Relaxed structures from a DFT study of these cases:
- interstitial F in TiSi (Pnma)
- a neutral Si vacancy in TiSi (Pnma)
- F trapped at a vacancy of Si in TiSi (Pnma)
- a neutral Ti vacancy in TiSi (Pnma)
- F trapped at a vacancy of Ti in TiSi (Pnma)
- F migration by the interstitial mechanism in TiSi (Pnma)

They can include metastable forms, forms that only their symmetry keeps from distorting, and reference structures, such as a clean host or a free molecule. Many lattices were held, and may come from another functional. Learned potentials proposed many of the starting structures, and made any amorphous part.

A supercell (1 F, 48 Si and 48 Ti atoms), relaxed in r2SCAN:
97
Lattice="6.511 0 9.9845 6.511 0 -9.9845 6.511 10.8964 0" pbc="T T T"
Si 12.732 9.98 -8.215
Ti 10.913 8.164 -8.121
Ti 8.63 2.712 -6.858
Si 6.79 0.908 -6.781
Ti 8.633 6.345 -6.85
Si 13.316 8.174 -6.772
Si 10.057 4.537 -5.717
Si 10.055 8.168 -5.71
Ti 5.364 2.73 -5.647
Ti 11.876 6.363 -5.632
Ti 11.875 9.983 -5.647
Ti 7.654 0.908 -4.39
Ti 7.658 4.556 -4.365
Ti 14.169 8.157 -4.364
Si 9.471 2.73 -4.261
Si 9.484 6.356 -4.27
Si 9.485 9.991 -4.266
Si 15.982 9.982 -4.261
Si 6.23 2.748 -3.258
Si 12.741 9.964 -3.257
Si 6.22 6.355 -3.223
Si 12.731 6.358 -3.223
Ti 4.424 0.908 -3.13
Ti 10.905 0.908 -3.134
Ti 10.909 4.548 -3.134
Ti 10.909 8.174 -3.13
Si 6.852 0.908 -1.938
Ti 8.62 6.35 -1.859
Ti 15.131 6.362 -1.859
Ti 8.582 9.951 -1.878
Ti 8.626 2.73 -1.847
Si 6.805 4.547 -1.784
Si 13.292 4.556 -1.771
Si 6.781 8.156 -1.771
Si 13.315 8.166 -1.784
Ti 15.137 9.982 -1.847
Si 3.38 0.907 -0.818
Si 10.076 0.908 -0.716
Ti 5.354 2.789 -0.67
Si 3.522 4.548 -0.726
Si 10.06 4.547 -0.72
Si 10.033 8.164 -0.726
Si 16.571 8.165 -0.72
Ti 11.865 9.925 -0.669
Ti 11.881 2.733 -0.639
Ti 5.363 6.338 -0.636
Ti 11.874 6.373 -0.636
Ti 18.392 9.979 -0.639
F 5.666 0.911 0.272
Ti 1.109 0.908 0.63
Ti 7.733 0.907 0.649
Ti 7.662 4.536 0.634
Ti 14.165 4.544 0.634
Ti 7.654 8.169 0.634
Ti 14.173 8.177 0.634
Si 2.956 2.713 0.705
Si 9.502 2.732 0.73
Si 9.479 6.356 0.725
Si 15.99 6.356 0.725
Si 9.468 9.999 0.705
Si 16.014 9.98 0.73
Si 12.733 2.732 1.769
Si 6.229 6.353 1.776
Si 12.74 6.359 1.776
Ti 4.343 0.908 1.915
Ti 10.92 0.908 1.864
Si 6.275 2.8 1.887
Ti 4.397 4.535 1.854
Ti 10.913 4.549 1.864
Ti 10.908 8.178 1.855
Si 12.786 9.913 1.886
Ti 8.645 2.728 3.145
Ti 8.634 6.368 3.135
Ti 8.629 10.001 3.127
Ti 15.156 9.984 3.146
Si 6.805 0.908 3.224
Si 13.316 4.539 3.212
Si 6.819 4.573 3.26
Si 13.329 8.14 3.259
Si 3.542 0.908 4.301
Si 10.062 0.908 4.274
Si 10.055 4.544 4.274
Si 10.057 8.176 4.267
Ti 5.366 2.73 4.378
Ti 11.876 6.35 4.353
Ti 11.877 9.982 4.378
Ti 7.652 0.908 5.639
Si 9.485 2.722 5.718
Ti 7.662 4.541 5.651
Si 9.485 6.357 5.715
Ti 14.173 8.171 5.651
Si 6.212 2.729 6.771
Si 12.723 9.983 6.772
Ti 10.909 4.538 6.854
Ti 10.909 8.164 6.851
Ti 8.583 2.761 8.106
Si 6.782 0.908 8.203

A supercell (1 F, 47 Si and 48 Ti atoms), relaxed in r2SCAN:
96
Lattice="6.511 0 9.9845 6.511 0 -9.9845 6.511 10.8964 0" pbc="T T T"
Si 12.742 9.991 -8.207
Ti 10.911 8.171 -8.128
Ti 8.65 2.671 -6.85
Ti 8.621 6.34 -6.847
Si 13.312 8.178 -6.763
Si 6.797 0.909 -6.748
Si 10.042 4.51 -5.704
Si 10.045 8.169 -5.714
Ti 5.36 2.73 -5.63
Ti 11.87 6.345 -5.634
Ti 11.871 9.984 -5.63
Ti 7.669 4.523 -4.351
Ti 14.18 8.191 -4.351
Ti 7.63 0.909 -4.334
Si 9.505 2.67 -4.301
Si 9.477 6.353 -4.274
Si 9.471 9.991 -4.276
Si 16.016 10.044 -4.301
Ti 4.399 0.909 -3.15
Si 6.22 2.726 -3.22
Si 6.225 6.352 -3.223
Si 12.736 6.362 -3.223
Si 12.731 9.988 -3.22
Ti 10.917 0.908 -3.124
Ti 10.906 4.543 -3.137
Ti 10.907 8.171 -3.141
Ti 8.62 2.731 -1.862
Ti 8.624 6.354 -1.86
Ti 15.135 6.36 -1.86
Ti 8.617 9.984 -1.867
Ti 15.131 9.983 -1.862
Si 6.798 0.909 -1.778
Si 6.797 4.543 -1.776
Si 13.308 4.546 -1.774
Si 6.797 8.168 -1.774
Si 13.308 8.171 -1.775
Si 3.538 0.909 -0.768
Si 10.047 0.909 -0.728
Si 3.543 4.544 -0.727
Si 10.053 4.542 -0.724
Si 10.054 8.17 -0.727
Si 16.564 8.172 -0.724
Ti 5.364 2.727 -0.649
Ti 11.878 2.725 -0.638
Ti 5.369 6.359 -0.639
Ti 11.88 6.354 -0.639
Ti 11.875 9.987 -0.649
Ti 18.389 9.989 -0.638
Ti 1.13 0.908 0.618
Ti 7.659 0.909 0.631
Ti 7.657 4.55 0.637
Ti 14.167 4.54 0.644
Ti 7.656 8.174 0.644
Ti 14.168 8.164 0.637
Si 2.965 2.724 0.699
Si 9.479 2.726 0.719
Si 9.483 6.36 0.723
Si 15.995 6.354 0.723
Si 9.476 9.989 0.699
Si 15.99 9.988 0.719
Ti 4.466 0.909 1.714
Si 6.24 2.735 1.767
Si 12.742 2.723 1.777
Si 6.224 6.359 1.776
Si 12.735 6.355 1.776
Si 12.75 9.979 1.767
Ti 10.91 0.909 1.854
Ti 4.403 4.533 1.858
Ti 10.911 4.543 1.857
Ti 10.914 8.181 1.859
Ti 8.62 2.727 3.128
Ti 8.621 6.373 3.138
Ti 8.65 10.044 3.135
Ti 15.131 9.987 3.128
Si 6.777 0.908 3.212
Si 6.803 4.546 3.222
Si 13.312 4.536 3.221
Si 13.314 8.168 3.222
F 3.472 0.91 3.405
Si 10.044 0.909 4.263
Si 10.045 4.545 4.271
Si 10.042 8.204 4.281
Ti 5.385 2.749 4.366
Ti 11.869 6.368 4.351
Ti 11.896 9.965 4.366
Ti 7.63 0.909 5.618
Ti 7.654 4.545 5.632
Ti 14.165 8.169 5.632
Si 9.471 2.723 5.708
Si 9.477 6.36 5.711
Si 6.22 2.731 6.768
Ti 10.907 4.542 6.844
Ti 10.906 8.171 6.848
Si 12.732 9.982 6.769
Ti 8.616 2.73 8.117
Si 6.791 0.909 8.2

A supercell (1 F, 48 Si and 47 Ti atoms), relaxed in r2SCAN:
96
Lattice="6.511 0 9.9845 6.511 0 -9.9845 6.511 10.8964 0" pbc="T T T"
Ti 10.929 8.186 -8.117
Si 12.849 9.906 -8.117
Ti 8.627 6.369 -6.854
Ti 8.627 2.751 -6.825
Si 6.837 0.908 -6.75
Si 13.309 8.123 -6.724
Si 10.048 4.544 -5.711
Si 10.062 8.171 -5.718
Ti 5.374 2.732 -5.615
Ti 11.87 6.333 -5.626
Ti 11.885 9.981 -5.615
Ti 7.653 0.908 -4.344
Si 9.483 2.72 -4.271
Ti 7.662 4.542 -4.333
Si 9.484 6.357 -4.265
Ti 14.172 8.17 -4.333
Si 9.483 9.993 -4.287
Si 15.994 9.993 -4.271
Si 6.221 2.728 -3.213
Si 12.733 6.349 -3.213
Si 6.222 6.363 -3.214
Si 12.732 9.985 -3.213
Ti 4.402 0.908 -3.138
Ti 10.932 0.908 -3.145
Ti 10.916 4.532 -3.133
Ti 10.903 8.174 -3.125
Ti 8.607 2.751 -1.871
Ti 15.133 6.35 -1.852
Ti 8.622 6.362 -1.852
Ti 8.631 9.966 -1.894
Ti 15.117 9.961 -1.87
Si 6.795 0.908 -1.777
Si 6.785 4.547 -1.766
Si 13.309 4.528 -1.767
Si 6.798 8.184 -1.767
Si 13.296 8.165 -1.766
Si 9.96 0.908 -0.782
Si 3.498 0.908 -0.737
Ti 11.886 2.689 -0.653
Si 3.539 4.53 -0.691
Si 10.061 4.53 -0.718
Si 10.05 8.183 -0.691
Si 16.572 8.182 -0.718
Ti 18.396 10.023 -0.654
Ti 5.363 2.716 -0.646
Ti 11.876 6.344 -0.639
Ti 5.365 6.368 -0.64
Ti 11.874 9.996 -0.646
F 12.617 0.907 0.394
Ti 7.634 0.908 0.628
Ti 7.665 4.534 0.634
Ti 14.177 4.577 0.647
Ti 7.666 8.135 0.647
Ti 14.176 8.178 0.634
Si 2.847 2.674 0.697
Si 9.487 2.711 0.715
Si 9.499 6.343 0.728
Si 16.01 6.369 0.728
Si 9.358 10.039 0.697
Si 15.998 10.002 0.715
Ti 4.386 0.908 1.839
Ti 10.938 0.908 1.811
Si 6.21 2.725 1.752
Si 6.215 6.338 1.776
Si 12.726 6.374 1.776
Si 12.721 9.987 1.753
Si 12.849 2.806 1.867
Ti 4.385 4.525 1.854
Ti 10.929 4.526 1.867
Ti 10.896 8.188 1.854
Ti 8.624 2.719 3.122
Ti 8.627 6.343 3.131
Ti 15.135 9.993 3.122
Si 6.784 0.908 3.177
Si 6.797 4.529 3.21
Si 13.308 8.183 3.21
Ti 8.626 9.961 3.159
Si 13.309 4.59 3.26
Si 10.077 0.908 4.242
Si 3.532 0.908 4.251
Ti 5.353 2.721 4.323
Si 10.062 4.541 4.266
Si 10.047 8.168 4.273
Ti 11.864 9.992 4.323
Ti 11.87 6.379 4.358
Ti 7.647 0.908 5.553
Ti 7.66 4.544 5.624
Ti 14.172 8.169 5.624
Si 9.483 2.719 5.697
Si 9.484 6.355 5.719
Si 6.232 2.732 6.717
Si 12.743 9.981 6.716
Ti 10.903 4.539 6.859
Ti 10.917 8.18 6.852
Si 6.872 0.908 8.049
Ti 8.63 2.746 8.091

A supercell (1 F, 48 Si and 47 Ti atoms), relaxed in r2SCAN:
96
Lattice="6.511 0 9.9845 6.511 0 -9.9845 6.511 10.8964 0" pbc="T T T"
Ti 10.968 8.22 -8.133
Si 12.91 9.923 -8.143
Ti 8.626 2.75 -6.828
Ti 8.618 6.356 -6.847
Si 6.854 0.926 -6.69
Si 13.317 8.11 -6.709
Si 10.05 4.54 -5.712
Si 10.069 8.171 -5.729
Ti 11.894 9.998 -5.658
Ti 5.367 2.733 -5.613
Ti 11.872 6.327 -5.619
Ti 7.672 0.911 -4.314
Si 9.488 2.724 -4.268
Ti 7.657 4.539 -4.348
Si 9.485 6.357 -4.269
Ti 14.184 8.165 -4.322
Si 9.492 9.989 -4.29
Si 16.003 9.988 -4.266
Si 6.225 2.725 -3.208
Si 6.229 6.357 -3.216
Si 12.737 6.355 -3.212
Si 12.737 9.987 -3.222
Ti 4.402 0.907 -3.129
Ti 10.928 0.909 -3.148
Ti 10.918 4.538 -3.124
Ti 10.906 8.174 -3.126
Ti 8.618 2.737 -1.86
Ti 15.135 6.347 -1.851
Ti 8.629 6.361 -1.855
Ti 8.635 9.969 -1.9
Ti 15.135 9.98 -1.861
Si 6.799 0.905 -1.766
Si 6.793 4.541 -1.767
Si 13.316 4.543 -1.771
Si 6.812 8.171 -1.767
Si 13.305 8.174 -1.765
Si 3.493 0.901 -0.728
Si 10.024 0.924 -0.741
Ti 11.855 2.767 -0.677
Si 3.538 4.526 -0.689
Si 10.049 4.548 -0.719
Si 10.049 8.184 -0.689
Si 16.553 8.161 -0.721
Ti 18.349 9.955 -0.717
Ti 5.362 2.715 -0.641
Ti 5.367 6.358 -0.641
Ti 11.88 6.353 -0.638
Ti 11.875 9.994 -0.641
Ti 7.654 0.909 0.635
Ti 7.659 4.538 0.64
Ti 14.171 4.568 0.641
Ti 14.18 8.178 0.641
F 12.765 0.385 0.65
Si 2.856 2.671 0.702
Si 9.485 2.731 0.72
Si 9.5 6.344 0.731
Si 16.016 6.366 0.739
Ti 7.671 8.099 0.659
Si 9.346 10.03 0.704
Si 16.006 9.998 0.712
Ti 4.391 0.903 1.844
Ti 10.909 0.925 1.85
Si 6.215 2.72 1.76
Si 12.811 2.753 1.801
Si 6.211 6.336 1.783
Si 12.729 6.373 1.776
Si 12.728 9.989 1.758
Ti 4.39 4.523 1.855
Ti 10.916 4.546 1.872
Ti 10.9 8.189 1.853
Ti 8.627 2.725 3.13
Ti 8.632 6.337 3.136
Ti 15.137 9.998 3.123
Si 6.791 0.908 3.191
Si 6.796 4.526 3.216
Si 13.297 4.559 3.227
Si 13.311 8.18 3.213
Ti 8.623 9.956 3.167
Si 3.531 0.907 4.254
Si 10.065 0.913 4.26
Ti 5.355 2.715 4.33
Si 10.062 4.541 4.275
Si 10.055 8.163 4.276
Ti 11.87 9.992 4.329
Ti 11.878 6.367 4.356
Ti 7.649 0.908 5.581
Ti 7.661 4.544 5.627
Ti 14.175 8.171 5.625
Si 9.482 2.722 5.711
Si 9.489 6.352 5.723
Si 6.229 2.732 6.726
Si 12.747 9.986 6.728
Ti 10.907 4.536 6.865
Ti 10.925 8.173 6.852
Si 6.833 0.918 8.117
Ti 8.622 2.743 8.103

A supercell (1 F, 48 Si and 47 Ti atoms), relaxed in r2SCAN:
96
Lattice="6.511 0 9.9845 6.511 0 -9.9845 6.511 10.8964 0" pbc="T T T"
Si 12.76 9.974 -8.182
Ti 10.896 8.155 -8.118
Si 6.816 0.898 -6.795
Ti 8.618 2.729 -6.844
Ti 8.607 6.344 -6.848
Si 13.285 8.156 -6.754
Si 10.036 4.543 -5.721
Si 10.05 8.168 -5.709
Ti 5.369 2.708 -5.647
Ti 11.866 6.343 -5.632
Ti 11.874 9.989 -5.615
Ti 7.658 0.907 -4.357
Ti 7.645 4.538 -4.371
Ti 14.176 8.177 -4.354
Si 9.48 2.725 -4.28
Si 9.468 6.361 -4.271
Si 9.478 9.992 -4.266
Si 16.003 9.996 -4.266
Si 6.228 2.725 -3.226
Si 6.227 6.362 -3.214
Si 12.736 6.369 -3.225
Si 12.746 9.987 -3.213
Ti 4.412 0.907 -3.137
Ti 10.936 0.927 -3.129
Ti 10.895 4.564 -3.133
Ti 10.909 8.176 -3.119
Ti 8.628 2.724 -1.866
Ti 15.136 6.338 -1.864
Ti 8.624 6.369 -1.852
Ti 8.65 9.965 -1.853
Ti 15.15 9.989 -1.853
Si 6.811 0.909 -1.778
Si 6.802 4.541 -1.782
Si 13.31 4.556 -1.79
Si 13.319 8.171 -1.772
Si 6.802 8.166 -1.744
Si 3.543 0.917 -0.731
Si 10.066 0.912 -0.706
Ti 11.817 2.807 -0.702
Si 3.542 4.52 -0.693
Si 10.028 4.56 -0.726
Si 16.532 8.141 -0.711
Si 10.061 8.174 -0.69
Ti 5.382 2.725 -0.647
Ti 5.362 6.349 -0.637
Ti 11.881 6.353 -0.643
Ti 18.331 9.931 -0.614
Ti 11.902 9.987 -0.637
F 0.657 0.141 -0.441
Ti 7.652 0.906 0.635
Ti 7.653 4.546 0.635
Ti 14.16 4.552 0.624
Ti 14.16 8.161 0.645
Si 2.853 2.659 0.69
Si 9.477 2.73 0.715
Si 9.504 6.342 0.736
Si 15.987 6.341 0.729
Ti 7.677 8.107 0.673
Si 9.465 9.994 0.727
Si 15.981 9.976 0.723
Si 12.816 2.64 1.676
Si 6.228 2.723 1.756
Ti 4.389 4.515 1.85
Si 6.203 6.339 1.78
Si 12.734 6.348 1.777
Si 12.74 9.988 1.778
Ti 4.411 0.914 1.851
Ti 10.884 0.899 1.873
Ti 10.925 4.521 1.853
Ti 10.93 8.165 1.859
Ti 8.629 2.725 3.128
Ti 8.619 6.361 3.134
Ti 8.616 9.957 3.141
Ti 15.135 9.985 3.138
Si 6.801 0.913 3.213
Si 6.798 4.537 3.208
Si 13.286 4.51 3.183
Si 13.31 8.171 3.223
Si 3.536 0.901 4.252
Si 10.058 0.904 4.27
Ti 5.341 2.733 4.299
Si 10.067 4.546 4.259
Si 10.066 8.176 4.273
Ti 11.889 6.355 4.353
Ti 11.891 9.998 4.367
Ti 7.647 0.924 5.632
Ti 7.672 4.57 5.61
Ti 14.166 8.18 5.643
Si 9.494 2.73 5.691
Si 9.499 6.367 5.714
Si 6.2 2.793 6.665
Si 12.748 10.004 6.794
Ti 10.908 4.54 6.856
Ti 10.917 8.182 6.875
Si 6.774 1.076 8.119
Ti 8.639 2.775 8.07
